Relaxed surfaces of ZrO6Ti8 (P2/m)

Miller indices refer to the conventional cell with roughly a = 5.1 Å, b = 3.0 Å, c = 12.4 Å, beta = 98.8°. A slab's termination, or an adsorbate's site, needn't be the most stable one. Unless it was free, the lattice is the bulk crystal's, which may come from another functional.

A (001) slab (6 O, 8 Ti and 1 Zr atoms), relaxed in r2SCAN with the first 6 atoms held:
15
Lattice="2.97 0 0 0 5.0898 0 0 0 27.1708" pbc="T T F"
Ti 0 3.253 11.379
Ti 1.485 0.743 11.504
Ti 1.485 2.429 13.663
Ti 0 4.961 13.686
O 0 1.576 14.974
O 1.485 4.121 14.974
O 1.485 0.353 7.605
Zr 0 0.094 8.83
O 1.485 4.158 10.103
O 0 1.558 10.211
Ti 1.485 0.743 16.272
Ti 0 3.27 16.296
Ti 0 4.995 18.434
Ti 1.485 2.361 18.631
O 0 1.492 19.493

A (11-3) slab (30 O, 40 Ti and 5 Zr atoms), relaxed in r2SCAN:
75
Lattice="5.893 0 0 -0.2715 14.0064 0 0 0 24.4335" pbc="T T F"
O 1.285 1.665 7.513
O 2.795 6.931 7.568
O 5.735 6.928 7.611
Ti -0.16 10.825 7.618
Ti 2.771 11.012 7.647
O 1.224 12.298 7.629
O 4.342 12.296 7.608
O 4.411 1.53 7.72
Ti 1.318 5.472 7.715
Ti 4.273 5.475 7.659
Zr -0.201 13.998 7.769
Ti 5.782 3.075 7.946
Ti 1.302 8.408 7.934
Ti 4.269 8.414 7.934
Ti 2.806 2.821 8.035
Ti 2.777 6.729 9.828
Ti 4.23 12.126 9.79
Ti 1.323 12.216 9.791
Zr 4.416 1.201 9.929
O 5.728 2.883 9.92
Ti 5.74 6.701 9.866
O -0.15 13.68 9.854
O 2.821 2.75 10.04
O 1.306 8.245 9.992
O 4.251 8.243 9.99
O 2.792 13.592 9.96
Ti 4.281 4.374 10.148
Ti -0.169 9.786 10.109
Ti 2.765 9.798 10.103
Ti 1.309 4.279 10.184
Ti 2.741 13.337 12.048
Ti -0.179 13.459 11.997
O 4.455 0.92 12.148
Ti 1.291 7.912 12.093
Ti 4.252 7.906 12.094
O 1.576 0.826 12.233
Zr 2.899 2.461 12.217
O 4.223 4.096 12.201
O -0.183 9.464 12.217
O 2.763 9.464 12.217
O 1.344 4.002 12.286
Ti 1.275 11.023 12.34
Ti 4.236 11.016 12.34
Ti 5.706 5.469 12.437
Ti 2.786 5.592 12.386
Ti 4.489 0.643 14.25
Ti 1.518 0.548 14.286
Ti 2.762 9.13 14.33
Ti 5.696 9.142 14.324
O 2.977 2.172 14.393
O 1.276 10.686 14.444
O 4.221 10.684 14.442
O 0.07 2.039 14.513
Zr 1.382 3.721 14.504
O 2.735 5.336 14.473
O 5.677 5.249 14.579
Ti 4.204 6.713 14.642
Ti 1.297 6.802 14.644
Ti -0.213 12.227 14.567
Ti 2.75 12.2 14.606
Ti 2.993 2.101 16.399
Ti 0.017 1.847 16.487
Ti 1.258 10.515 16.499
Ti 4.225 10.52 16.499
O 1.388 3.393 16.714
Zr 5.728 4.93 16.664
Ti 4.209 13.456 16.719
O 1.185 6.632 16.825
O 4.303 6.63 16.804
Ti 2.756 7.917 16.787
Ti 5.687 8.103 16.815
O -0.208 12 16.823
Ti 1.254 13.454 16.774
O 4.514 3.258 16.921
O 2.732 11.998 16.866

A (101) slab (18 O, 24 Ti and 3 Zr atoms), relaxed in r2SCAN with the first 15 atoms held:
45
Lattice="2.97 0 0 0 14.1572 0 0 0 26.6113" pbc="T T F"
Ti 0 11.032 11.918
O 1.485 12.537 12.091
Zr 0 0 12.247
Ti 1.485 5.517 12.158
O 0 7.079 12.247
Ti 1.485 8.64 12.337
O 1.485 1.62 12.403
Ti 0 3.126 12.576
Ti 1.485 12.204 14.22
O 0 13.66 14.294
Ti 0 6.807 14.366
O 1.485 8.342 14.456
Ti 0 9.877 14.546
O 0 3.024 14.619
Ti 1.485 4.48 14.693
O 1.485 9.934 7.501
Ti 0 8.464 7.639
O 0 4.449 7.68
Ti 1.485 2.985 7.803
O 1.485 13.197 7.802
Zr 0 11.565 7.928
Ti 1.485 5.957 7.983
Ti 0 0.471 8.234
Ti 1.485 9.727 9.768
Ti 0 4.309 9.926
O 0 11.193 9.907
O 1.485 5.817 10.048
Ti 0 7.343 10.139
O 0 0.461 10.17
Ti 1.485 1.958 10.283
Ti 0 13.522 16.322
O 1.485 0.905 16.526
Ti 1.485 8.054 16.568
O 0 9.603 16.627
Zr 0 2.575 16.661
Ti 1.485 11.131 16.761
O 1.485 4.193 16.866
Ti 0 5.666 16.997
Ti 1.485 0.688 18.569
O 0 1.881 18.715
Ti 0 9.533 18.684
Ti 0 12.374 18.875
O 1.485 10.962 19.027
O 0 5.879 19.059
Ti 1.485 7.019 19.078

A (102) slab (36 O, 48 Ti and 6 Zr atoms), relaxed in r2SCAN:
90
Lattice="5.94 0 0 0 17.259 0 0 0 25.8729" pbc="T T F"
O 0 2.727 7.52
Ti 1.479 1.589 7.876
Ti 4.461 1.589 7.876
O 0 9.905 7.855
O 2.97 9.905 7.855
Ti 1.486 8.782 8.131
Ti 4.454 8.782 8.131
O 1.477 15.176 8.912
O 4.463 15.176 8.912
Ti 2.97 16.638 8.945
Ti 0 16.687 8.953
O 1.498 5.001 9.16
O 4.442 5.001 9.16
Ti 0 6.447 9.151
Ti 2.97 6.458 9.152
Ti 0 3.554 9.398
Ti 2.97 3.569 9.516
O 1.487 12.098 9.507
O 4.453 12.098 9.507
Zr 0 13.702 9.509
Zr 2.97 13.712 9.522
Ti 0 10.612 9.797
Ti 2.97 10.615 9.797
Ti 1.497 1.383 10.511
Ti 4.443 1.383 10.511
Ti 1.484 8.403 10.823
Ti 4.456 8.403 10.823
O 0 17.17 10.824
O 2.97 17.152 10.823
O 0 6.862 11.146
O 2.97 6.864 11.145
Ti 1.475 5.302 11.345
Ti 4.465 5.302 11.345
O 0 13.811 11.497
O 2.97 13.812 11.51
Ti 1.486 12.317 11.728
Ti 4.454 12.317 11.728
Ti 0 3.107 12.371
Ti 2.97 3.102 12.388
O 1.483 1.603 12.623
O 4.457 1.603 12.623
Ti 2.97 10.149 12.661
Ti 0 10.153 12.664
Zr 0 0.001 12.942
Zr 2.97 -0.001 12.931
O 1.485 8.629 12.936
O 4.455 8.629 12.936
Ti 0 7.11 13.212
Ti 2.97 7.106 13.209
O 1.487 15.656 13.25
O 4.453 15.656 13.25
Ti 0 14.157 13.485
Ti 2.97 14.152 13.501
Ti 1.484 4.942 14.145
Ti 4.456 4.942 14.145
O 0 3.447 14.363
O 2.97 3.448 14.376
Ti 1.495 11.957 14.528
Ti 4.445 11.957 14.528
O 0 10.395 14.728
O 2.97 10.397 14.727
O 0 0.107 15.05
O 2.97 0.089 15.049
Ti 1.486 8.856 15.05
Ti 4.454 8.856 15.05
Ti 1.473 15.876 15.362
Ti 4.467 15.876 15.362
Ti 0 6.644 16.076
Ti 2.97 6.647 16.075
Zr 0 3.547 16.351
Zr 2.97 3.557 16.364
O 1.483 5.161 16.366
O 4.457 5.161 16.366
Ti 0 13.69 16.357
Ti 2.97 13.705 16.475
Ti 0 10.801 16.721
Ti 2.97 10.812 16.722
O 1.472 12.258 16.713
O 4.468 12.258 16.713
Ti 0 0.621 16.928
Ti 2.97 0.572 16.92
O 1.493 2.083 16.961
O 4.447 2.083 16.961
Ti 1.484 8.477 17.742
Ti 4.456 8.477 17.742
O 0 7.354 18.018
O 2.97 7.354 18.018
Ti 1.491 15.67 17.997
Ti 4.449 15.67 17.997
O 2.97 14.532 18.353
